Relaxed structures: F-43m GaN(110) on C2/c Ta2O5(110)

5 cells of GaN(110) on 2 of Ta2O5(110), with [1-12] along [001]; the film is strained by +3.6% and −1.0% in the plane and −0.9% along its normal. The learned potential PET-MAD placed the film on the substrate, for up to three pairs of terminations. DFT then relaxed up to 6 Å on each side of the interface, with the rest of the substrate held and the rest of the film rigid, and the same atoms of each slab alone.

The strained slab of F-43m GaN(110) alone (60 Ga and 60 N atoms), relaxed in r2SCAN+rVV10:
120
Lattice="5.5109 0 0 2.3409 13.3096 0 0 0 30.72" pbc="T T F"
N 0.608 1.26 6.708
N 4.383 3.922 6.708
N 2.647 6.583 6.708
N 6.422 9.245 6.708
N 4.686 11.907 6.708
Ga 4.495 2.095 6.931
Ga 2.759 4.756 6.931
Ga 6.534 7.418 6.931
Ga 4.798 10.08 6.931
Ga 3.062 12.742 6.932
Ga 1.573 1.968 8.229
Ga 5.348 4.63 8.229
Ga 3.612 7.292 8.229
Ga 1.876 9.954 8.229
Ga 5.651 12.616 8.229
N 3.371 1.266 8.268
N 1.635 3.928 8.268
N 5.41 6.59 8.268
N 3.674 9.252 8.268
N 7.448 11.914 8.268
N 0.63 1.279 9.85
N 4.405 3.941 9.85
N 2.669 6.603 9.85
N 6.444 9.265 9.85
N 4.707 11.927 9.85
Ga 4.322 1.966 9.87
Ga 2.585 4.628 9.87
Ga 6.36 7.29 9.87
Ga 4.624 9.952 9.87
Ga 2.888 12.614 9.87
N 3.379 1.275 11.425
Ga 1.559 1.962 11.417
N 1.643 3.937 11.425
Ga 5.334 4.624 11.417
N 5.417 6.599 11.425
Ga 3.598 7.286 11.417
N 3.681 9.261 11.425
Ga 1.861 9.948 11.417
N 7.456 11.923 11.425
Ga 5.636 12.61 11.417
N 0.626 1.28 12.993
Ga 4.316 1.964 12.993
N 4.401 3.942 12.993
Ga 2.58 4.626 12.993
N 2.665 6.604 12.993
Ga 6.355 7.288 12.993
N 6.439 9.266 12.993
Ga 4.619 9.95 12.993
N 4.703 11.928 12.993
Ga 2.882 12.612 12.993
N 3.382 1.28 14.569
Ga 1.561 1.964 14.569
N 1.645 3.942 14.569
Ga 5.335 4.626 14.569
N 5.42 6.604 14.569
Ga 3.599 7.288 14.569
N 3.684 9.266 14.569
Ga 1.863 9.95 14.569
N 7.459 11.928 14.569
Ga 5.638 12.612 14.569
N 0.626 1.28 16.145
Ga 4.316 1.964 16.146
N 4.401 3.942 16.145
Ga 2.58 4.626 16.146
N 2.665 6.604 16.145
Ga 6.355 7.288 16.146
N 6.439 9.266 16.145
Ga 4.619 9.95 16.146
N 4.703 11.928 16.145
Ga 2.882 12.612 16.146
N 3.382 1.28 17.722
Ga 1.561 1.964 17.722
N 1.645 3.942 17.722
Ga 5.335 4.626 17.722
N 5.42 6.604 17.722
Ga 3.599 7.288 17.722
N 3.684 9.266 17.722
Ga 1.863 9.95 17.722
N 7.459 11.928 17.722
Ga 5.638 12.612 17.722
N 0.626 1.28 19.298
Ga 4.316 1.964 19.298
N 4.401 3.942 19.298
Ga 2.58 4.626 19.298
N 2.665 6.604 19.298
Ga 6.355 7.288 19.298
N 6.439 9.266 19.298
Ga 4.619 9.95 19.298
N 4.703 11.928 19.298
Ga 2.882 12.612 19.298
Ga 1.57 1.968 20.846
Ga 5.345 4.63 20.846
Ga 3.608 7.292 20.846
Ga 1.872 9.954 20.846
Ga 5.647 12.616 20.846
N 3.391 1.284 20.874
N 1.655 3.945 20.874
N 5.429 6.607 20.874
N 3.693 9.269 20.874
N 7.468 11.931 20.874
N 0.621 1.27 22.45
N 4.395 3.932 22.45
N 2.659 6.594 22.45
N 6.434 9.256 22.45
N 4.698 11.918 22.45
Ga 4.333 1.97 22.492
Ga 2.597 4.632 22.492
Ga 6.372 7.294 22.492
Ga 4.636 9.956 22.492
Ga 2.9 12.618 22.492
Ga 1.742 2.096 23.781
Ga 5.516 4.758 23.781
Ga 3.78 7.42 23.781
Ga 2.044 10.082 23.781
Ga 5.819 12.744 23.781
N 3.364 1.26 24.01
N 1.628 3.922 24.01
N 5.403 6.584 24.01
N 3.667 9.246 24.01
N 7.441 11.908 24.01
